Relaxed structures: F-43m BeS(110) on I-42d CuInSe2(110)

6 cells of BeS(110) on 2 of CuInSe2(110), with [1-1-1] along [1-10]; the film is strained by −2.5% and −2.9% in the plane and +1.6% along its normal. The learned potential PET-MAD placed the film on the substrate, for up to three pairs of terminations. DFT then relaxed up to 6 Å on each side of the interface, with the rest of the substrate held and the rest of the film rigid, and the same atoms of each slab alone.

The interface (66 Be, 22 Cu, 22 In, 66 S and 44 Se atoms), relaxed in r2SCAN+rVV10:
220
Lattice="4.7131 6.689 0 -9.4933 6.689 0 0 0 56" pbc="T T F"
Se -6.941 7.616 7.333
Se 0.162 7.616 7.333
Se -2.388 4.078 7.5
Se -4.778 10.767 7.5
In -9.012 6.515 8.204
In -1.908 6.515 8.204
Cu -6.826 9.763 8.221
Cu 0.277 9.763 8.221
Cu -6.184 6.815 9.442
Cu 0.919 6.815 9.442
Se -5.91 4.343 9.545
Se 1.193 4.343 9.545
In -1.187 3.265 9.646
In -3.577 9.954 9.646
Se -3.761 7.378 9.777
Se 3.342 7.378 9.777
Se -7.209 7.451 11.545
Se -0.106 7.451 11.545
In -4.744 3.377 11.669
In 2.359 3.377 11.669
Cu -2.399 6.683 11.652
Cu 4.705 6.683 11.652
Se -2.302 4.273 11.803
Se -4.692 10.962 11.803
Se -1.115 0.937 13.594
Se -3.506 7.626 13.594
Cu -1.195 3.345 13.717
In -5.942 6.689 13.717
In 1.161 6.689 13.717
Cu -3.585 10.034 13.717
Se 1.099 4.08 13.841
Se -1.291 10.769 13.841
Se -2.453 4.08 15.639
Se -4.843 10.769 15.639
In 0 0 15.763
Cu -4.747 3.344 15.763
Cu 2.357 3.344 15.763
In -2.39 6.689 15.763
Se -7.057 7.626 15.886
Se 0.046 7.626 15.886
Se -5.862 4.282 17.685
Se 1.241 4.282 17.685
In -1.195 3.345 17.808
Cu -5.942 6.689 17.808
Cu 1.161 6.689 17.808
In -3.585 10.034 17.808
Se -3.648 7.424 17.932
Se 3.455 7.424 17.932
Se -7.199 7.424 19.73
Se -0.096 7.424 19.73
Cu 0 0 19.854
In -4.747 3.344 19.854
In 2.357 3.344 19.854
Cu -2.39 6.689 19.854
Se -2.31 4.282 19.978
Se -4.701 10.971 19.978
Se -1.115 0.937 21.776
Se -3.506 7.626 21.776
Cu -1.195 3.345 21.9
In -5.942 6.689 21.9
In 1.161 6.689 21.9
Cu -3.585 10.034 21.9
Se 1.099 4.08 22.023
Se -1.291 10.769 22.023
Se -2.467 4.092 23.78
Se -4.813 10.758 23.839
In -2.407 6.697 23.947
In 4.701 6.671 23.937
Cu 2.373 3.385 23.962
Se -7.082 7.654 24.043
Cu -0.041 10.035 23.96
Se 0.03 7.628 24.086
Se 1.258 4.43 25.835
In -1.107 3.362 25.889
Se -5.849 4.356 25.854
Cu -6.053 6.787 26.048
Se 3.354 7.455 26.042
In -3.538 10.072 26.038
Se -3.709 7.465 26.079
Cu 0.963 6.856 26.209
Cu -2.004 6.576 27.41
Cu -4.505 13.166 27.398
In 0.321 9.678 27.494
In -6.897 9.731 27.56
Se -2.237 4.297 28.007
Se -7.168 7.304 28.055
Se -4.712 10.959 28.195
Se -0.027 7.339 28.326
S 2.583 5.886 31.018
S -2.172 9.24 31.021
S -2.16 2.536 31.06
S -6.902 5.875 31.084
S -2.187 5.895 31.067
S -6.904 9.252 31.058
Be -1.159 7.567 31.437
Be -1.175 0.871 31.518
Be -1.206 4.221 31.519
Be -5.933 7.56 31.508
Be -5.905 10.923 31.496
Be -5.931 4.211 31.558
Be 1.493 2.559 32.847
Be 1.495 5.896 32.82
Be -3.247 9.238 32.826
S 0.295 0.876 32.916
Be -3.233 2.539 32.851
S -4.448 4.215 32.93
S 0.276 4.226 32.907
Be -7.978 5.891 32.865
Be -3.25 5.9 32.856
S -4.468 7.571 32.912
S 0.268 7.56 32.896
S -4.469 10.908 32.922
S -2.091 2.548 34.639
S -6.835 5.896 34.646
S -2.104 5.896 34.639
S 2.629 5.895 34.626
S -6.854 9.241 34.634
S -2.114 9.236 34.629
Be -0.875 0.879 34.662
Be -5.622 4.221 34.668
Be -0.887 4.226 34.661
Be -5.633 7.573 34.662
Be -0.894 7.567 34.652
Be -5.646 10.914 34.661
S 0.289 0.878 36.387
Be -3.244 2.552 36.387
Be 1.492 2.552 36.387
S -4.458 4.223 36.387
S 0.278 4.223 36.387
Be -7.99 5.896 36.387
Be -3.255 5.896 36.387
Be 1.481 5.896 36.387
S -4.469 7.567 36.387
S 0.266 7.567 36.387
Be -3.266 9.241 36.387
S -4.48 10.912 36.387
Be -0.87 0.879 38.134
S -2.084 2.55 38.134
Be -5.617 4.224 38.134
Be -0.881 4.224 38.134
S -6.831 5.895 38.134
S -2.096 5.895 38.134
S 2.64 5.895 38.134
Be -5.628 7.569 38.134
Be -0.893 7.569 38.134
S -6.842 9.239 38.134
S -2.107 9.239 38.134
Be -5.639 10.913 38.134
S 0.289 0.878 39.881
Be -3.244 2.552 39.881
Be 1.492 2.552 39.881
S -4.458 4.223 39.881
S 0.278 4.223 39.881
Be -7.99 5.896 39.881
Be -3.255 5.896 39.881
Be 1.481 5.896 39.881
S -4.469 7.567 39.881
S 0.266 7.567 39.881
Be -3.266 9.241 39.881
S -4.48 10.912 39.881
Be -0.87 0.879 41.628
S -2.084 2.55 41.628
Be -5.617 4.224 41.628
Be -0.881 4.224 41.628
S -6.831 5.895 41.628
S -2.096 5.895 41.628
S 2.64 5.895 41.628
Be -5.628 7.569 41.628
Be -0.893 7.569 41.628
S -6.842 9.239 41.628
S -2.107 9.239 41.628
Be -5.639 10.913 41.628
S 0.289 0.878 43.375
Be -3.244 2.552 43.374
Be 1.492 2.552 43.374
S -4.458 4.223 43.375
S 0.278 4.223 43.375
Be -7.99 5.896 43.374
Be -3.255 5.896 43.374
Be 1.481 5.896 43.374
S -4.469 7.567 43.375
S 0.266 7.567 43.375
Be -3.266 9.241 43.374
S -4.48 10.912 43.375
Be -0.873 0.879 45.092
S -2.094 2.549 45.129
Be -5.62 4.223 45.092
Be -0.884 4.223 45.092
S -6.84 5.894 45.129
S -2.105 5.894 45.129
S 2.631 5.894 45.129
Be -5.631 7.568 45.092
Be -0.895 7.568 45.092
S -6.851 9.238 45.129
S -2.116 9.238 45.129
Be -5.642 10.912 45.092
S 0.289 0.876 46.84
S -4.458 4.221 46.84
S 0.278 4.221 46.84
S -4.469 7.565 46.84
S 0.267 7.565 46.84
S -4.48 10.91 46.84
Be -3.243 2.549 46.911
Be 1.493 2.549 46.911
Be -7.989 5.894 46.911
Be -3.254 5.894 46.911
Be 1.482 5.894 46.911
Be -3.265 9.238 46.911
Be -1.214 0.877 48.202
Be -5.961 4.222 48.202
Be -1.226 4.222 48.202
Be -5.972 7.566 48.202
Be -1.237 7.566 48.202
Be -5.983 10.911 48.202
S -2.169 2.547 48.71
S -6.916 5.891 48.71
S -2.18 5.891 48.71
S 2.555 5.891 48.71
S -6.927 9.236 48.71
S -2.192 9.236 48.71

The strained slab of F-43m BeS(110) alone (66 Be and 66 S atoms), relaxed in r2SCAN+rVV10:
132
Lattice="4.7131 6.689 0 -9.4933 6.689 0 0 0 30.72" pbc="T T F"
S -2.152 2.566 6.521
S -6.899 5.911 6.52
S -2.163 5.911 6.521
S 2.572 5.91 6.521
S -6.91 9.255 6.521
S -2.174 9.256 6.521
Be -1.183 0.896 7.011
Be -5.929 4.242 7.011
Be -1.194 4.241 7.011
Be -5.941 7.586 7.011
Be -1.205 7.586 7.011
Be -5.952 10.93 7.011
Be -3.231 2.569 8.318
Be 1.504 2.569 8.317
Be -7.978 5.913 8.317
Be -3.242 5.914 8.317
Be 1.493 5.913 8.318
Be -3.253 9.258 8.318
S 0.296 0.895 8.399
S -4.451 4.24 8.399
S 0.284 4.239 8.399
S -4.463 7.584 8.399
S 0.273 7.583 8.399
S -4.474 10.928 8.399
Be -0.87 0.897 10.146
S -2.088 2.567 10.115
Be -5.617 4.242 10.146
Be -0.881 4.241 10.146
S -6.835 5.911 10.114
S -2.099 5.912 10.115
S 2.636 5.911 10.115
Be -5.628 7.585 10.146
Be -0.892 7.586 10.146
S -6.846 9.255 10.115
S -2.111 9.256 10.115
Be -5.639 10.93 10.146
S 0.296 0.895 11.867
Be -3.236 2.568 11.867
Be 1.499 2.568 11.867
S -4.45 4.239 11.867
S 0.285 4.239 11.867
Be -7.983 5.913 11.867
Be -3.248 5.913 11.867
Be 1.488 5.913 11.867
S -4.462 7.584 11.867
S 0.274 7.584 11.867
Be -3.259 9.257 11.867
S -4.473 10.928 11.867
Be -0.863 0.896 13.614
S -2.077 2.567 13.614
Be -5.61 4.241 13.614
Be -0.874 4.241 13.614
S -6.824 5.912 13.614
S -2.088 5.912 13.614
S 2.647 5.912 13.614
Be -5.621 7.585 13.614
Be -0.885 7.585 13.614
S -6.835 9.256 13.614
S -2.099 9.256 13.614
Be -5.632 10.93 13.614
S 0.296 0.895 15.361
Be -3.236 2.568 15.361
Be 1.499 2.568 15.361
S -4.45 4.239 15.361
S 0.285 4.239 15.361
Be -7.983 5.913 15.361
Be -3.248 5.913 15.361
Be 1.488 5.913 15.361
S -4.462 7.584 15.361
S 0.274 7.584 15.361
Be -3.259 9.257 15.361
S -4.473 10.928 15.361
Be -0.863 0.896 17.108
S -2.077 2.567 17.108
Be -5.61 4.241 17.108
Be -0.874 4.241 17.108
S -6.824 5.912 17.108
S -2.088 5.912 17.108
S 2.647 5.912 17.108
Be -5.621 7.585 17.108
Be -0.885 7.585 17.108
S -6.835 9.256 17.108
S -2.099 9.256 17.108
Be -5.632 10.93 17.108
S 0.296 0.895 18.855
Be -3.236 2.568 18.855
Be 1.499 2.568 18.855
S -4.45 4.239 18.855
S 0.285 4.239 18.855
Be -7.983 5.913 18.855
Be -3.248 5.913 18.855
Be 1.488 5.913 18.855
S -4.462 7.584 18.855
S 0.274 7.584 18.855
Be -3.259 9.257 18.855
S -4.473 10.928 18.855
Be -0.866 0.895 20.572
S -2.086 2.566 20.609
Be -5.612 4.24 20.572
Be -0.877 4.24 20.572
S -6.833 5.91 20.609
S -2.098 5.91 20.609
S 2.638 5.91 20.609
Be -5.624 7.584 20.572
Be -0.888 7.584 20.572
S -6.844 9.255 20.609
S -2.109 9.255 20.609
Be -5.635 10.929 20.572
S 0.296 0.893 22.32
S -4.45 4.237 22.32
S 0.285 4.237 22.32
S -4.462 7.582 22.32
S 0.274 7.582 22.32
S -4.473 10.926 22.32
Be -3.235 2.566 22.392
Be 1.5 2.566 22.392
Be -7.982 5.91 22.392
Be -3.247 5.91 22.392
Be 1.489 5.91 22.392
Be -3.258 9.255 22.392
Be -1.207 0.894 23.683
Be -5.954 4.238 23.683
Be -1.218 4.238 23.683
Be -5.965 7.583 23.683
Be -1.229 7.583 23.683
Be -5.976 10.927 23.683
S -2.162 2.563 24.19
S -6.909 5.908 24.19
S -2.173 5.908 24.19
S 2.562 5.908 24.19
S -6.92 9.252 24.19
S -2.184 9.252 24.19
